Relaxed structures: NiGe on InGaP2(110)

The contact is strained to fit the semiconductor's face, in one or more orientations, and the learned potential PET-MAD chose the terminations. DFT then relaxed each cell, with the semiconductor's middle held.

A periodic cell with two interfaces (Ga32Ge53In28Ni55P60), relaxed in r2SCAN:
228
Lattice="0 5.7136 0 -16.0081 0 0 0.5424 -0.1669 45.7051" pbc="T T T"
In -14.007 2.857 0
In -10.005 2.857 0
In -6.003 2.857 0
In -2.001 2.857 0
P -12.006 4.406 0
P -8.004 4.406 0
P -4.002 4.406 0
P 0 4.406 0
Ga -12.006 0 2.001
Ga -8.004 0 2.001
Ga -4.002 0 2.001
Ga 0 0 2.001
P -14.007 1.308 2.001
P -10.005 1.308 2.001
P -6.003 1.308 2.001
P -2.001 1.308 2.001
In -14.007 2.857 4.002
In -10.005 2.857 4.002
In -6.003 2.857 4.002
In -2.001 2.857 4.002
P -12.006 4.406 4.002
P -8.004 4.406 4.002
P -4.002 4.406 4.002
P 0 4.406 4.002
Ga -12.006 0 6.003
Ga -8.004 0 6.003
Ga -4.002 0 6.003
Ga 0 0 6.003
P -14.007 1.308 6.003
P -10.005 1.308 6.003
P -6.003 1.308 6.003
P -2.001 1.308 6.003
P 0.01 4.365 7.932
In -13.98 2.842 8.011
In -9.985 2.842 8.037
In -2.019 2.866 7.997
P -11.982 4.392 7.986
P -8.001 4.414 8.013
P -4.031 4.399 7.987
In -6.025 2.825 8.06
Ga 0.013 5.669 9.89
Ga -11.96 -0.014 9.971
Ga -8.041 -0.022 10.034
Ga -3.997 0.021 9.955
P -13.984 1.237 9.973
P -1.979 1.27 9.955
P -10 1.332 10.08
P -6.027 1.299 10.118
P 0.036 4.261 11.774
P -11.968 4.351 11.939
P -3.984 4.385 11.879
In -13.929 2.796 11.953
In -2.028 2.799 11.963
In -6.046 2.934 12.087
P -8.073 4.441 12.058
In -10.006 2.739 12.241
Ga 0.13 5.648 13.615
P -1.847 1.25 13.947
P -13.982 1.366 14.03
Ga -3.402 5.245 13.989
Ga -12.279 5.379 14.016
Ga -8.145 5.569 14.215
P -10.254 1.081 14.27
P -5.845 2.7 14.636
Ni -12.077 1.561 15.641
Ge -5.3 5.159 15.696
Ge -7.902 3.58 15.797
Ge -2.619 3.636 15.837
Ni -6.859 1.196 15.891
Ni -4.25 1.878 15.9
Ge -13.025 3.783 15.852
Ni -14.654 2.083 16.001
Ge 0.113 5.553 16.027
Ni -1.653 1.465 16.12
Ni -9.568 2.014 16.106
Ge -8.462 0.631 17.617
Ge -3.227 0.661 17.64
Ge -13.656 0.76 17.575
Ge -5.794 2.5 17.648
Ge -11.184 2.663 17.586
Ge -0.357 2.663 17.579
Ni -14.668 4.222 17.573
Ni -6.749 4.762 17.603
Ni -1.48 4.836 17.618
Ni -9.344 4.12 17.704
Ni -4.153 4.152 17.666
Ni -12.046 4.859 17.759
Ni -1.486 1.335 19.255
Ni -14.798 1.975 19.333
Ni -9.483 1.956 19.316
Ge -2.489 3.563 19.335
Ge -10.417 5.432 19.344
Ge 0.211 5.433 19.304
Ni -12.12 1.327 19.352
Ni -6.844 1.277 19.379
Ni -4.177 1.957 19.407
Ge -13.134 3.575 19.372
Ge -7.795 3.557 19.382
Ge -5.163 5.408 19.382
Ge -0.432 2.55 21.031
Ge -13.766 0.711 21.06
Ge -8.454 0.713 21.083
Ge -3.063 0.704 21.06
Ge -11.073 2.557 21.075
Ge -5.777 2.563 21.1
Ni -14.76 4.17 21.072
Ni -9.414 4.162 21.09
Ni -4.081 4.163 21.096
Ni -12.072 4.835 21.068
Ni -6.761 4.819 21.125
Ni -1.398 4.814 21.055
Ni -12.14 1.307 22.802
Ni -6.823 1.309 22.827
Ni -1.468 1.309 22.798
Ni -14.816 1.967 22.791
Ni -9.482 1.963 22.825
Ni -4.132 1.967 22.797
Ge -13.121 3.571 22.798
Ge -7.811 3.56 22.83
Ge -2.448 3.565 22.793
Ge -10.466 5.411 22.812
Ge -5.121 5.429 22.815
Ge 0.205 5.42 22.79
Ge -13.755 0.699 24.523
Ge -3.088 0.708 24.533
Ge -5.751 2.575 24.532
Ge -0.414 2.558 24.525
Ni -14.743 4.163 24.507
Ni -4.062 4.16 24.539
Ni -6.762 4.84 24.522
Ni -1.398 4.809 24.529
Ge -8.456 0.728 24.575
Ge -11.085 2.551 24.558
Ni -9.424 4.172 24.556
Ni -12.068 4.817 24.551
Ni -6.8 1.315 26.237
Ni -1.466 1.294 26.237
Ni -14.798 1.947 26.237
Ge -5.125 5.426 26.244
Ni -12.145 1.307 26.276
Ni -4.154 1.951 26.275
Ge -2.447 3.535 26.263
Ge -13.126 3.557 26.256
Ge -7.809 3.588 26.28
Ge -10.449 5.413 26.319
Ge 0.215 5.388 26.275
Ni -9.491 1.973 26.368
Ni -4.091 4.127 27.915
Ge -13.776 0.668 27.989
Ge -8.323 0.691 27.986
Ge -3.082 0.701 28.004
Ge -0.376 2.546 27.971
Ge -5.827 2.552 28.031
Ni -14.704 4.131 28.021
Ni -12.079 4.835 27.961
Ni -6.698 4.808 27.987
Ni -1.438 4.784 27.986
Ge -11.191 2.594 28.072
Ni -9.417 4.193 28.122
Ni -9.451 1.993 29.525
Ni -1.482 1.405 29.622
Ni -4.175 1.991 29.608
Ni -14.819 1.87 29.677
Ge 0.093 5.317 29.674
Ge -5.069 5.388 29.705
Ni -12.223 1.285 29.76
Ge -13.164 3.524 29.775
Ge -7.811 3.594 29.765
Ge -2.461 3.601 29.776
Ge -10.39 5.497 29.82
Ni -6.812 1.368 30.031
P -8.741 1.009 31.329
Ni -4.202 3.973 31.332
P -13.669 1.198 31.542
P -5.238 2.021 31.537
Ga -12.206 5.007 31.504
Ga -6.989 5.012 31.588
Ga -3.442 0.41 31.799
P -1.3 1.281 31.792
Ga -15.542 5.459 32.062
In -9.364 2.596 33.379
P -11.41 4.181 33.592
P -3.487 4.302 33.637
In -13.385 2.595 33.66
In -1.48 2.8 33.762
P -7.462 4.265 33.78
P -15.375 4.14 33.939
In -5.469 2.78 33.959
P -9.484 1.189 35.568
Ga -11.424 5.499 35.64
P -13.419 1.093 35.69
P -1.446 1.134 35.694
Ga -7.524 5.578 35.744
Ga -3.448 5.551 35.694
P -5.476 1.082 35.773
Ga -15.441 5.551 35.804
In -13.427 2.681 37.681
In -9.476 2.661 37.656
In -5.462 2.709 37.721
In -1.46 2.678 37.699
P -11.44 4.248 37.681
P -7.488 4.234 37.71
P -3.451 4.236 37.695
P -15.452 4.211 37.753
P -13.465 1.141 39.702
P -9.463 1.141 39.702
P -5.461 1.141 39.702
P -1.459 1.141 39.702
Ga -15.466 5.547 39.702
Ga -11.464 5.547 39.702
Ga -7.462 5.547 39.702
Ga -3.46 5.547 39.702
In -13.465 2.69 41.703
In -9.463 2.69 41.703
In -5.461 2.69 41.703
In -1.459 2.69 41.703
P -15.466 4.239 41.703
P -11.464 4.239 41.703
P -7.462 4.239 41.703
P -3.46 4.239 41.703
P -13.465 1.141 43.704
P -9.463 1.141 43.704
P -5.461 1.141 43.704
P -1.459 1.141 43.704
Ga -15.466 5.547 43.704
Ga -11.464 5.547 43.704
Ga -7.462 5.547 43.704
Ga -3.46 5.547 43.704
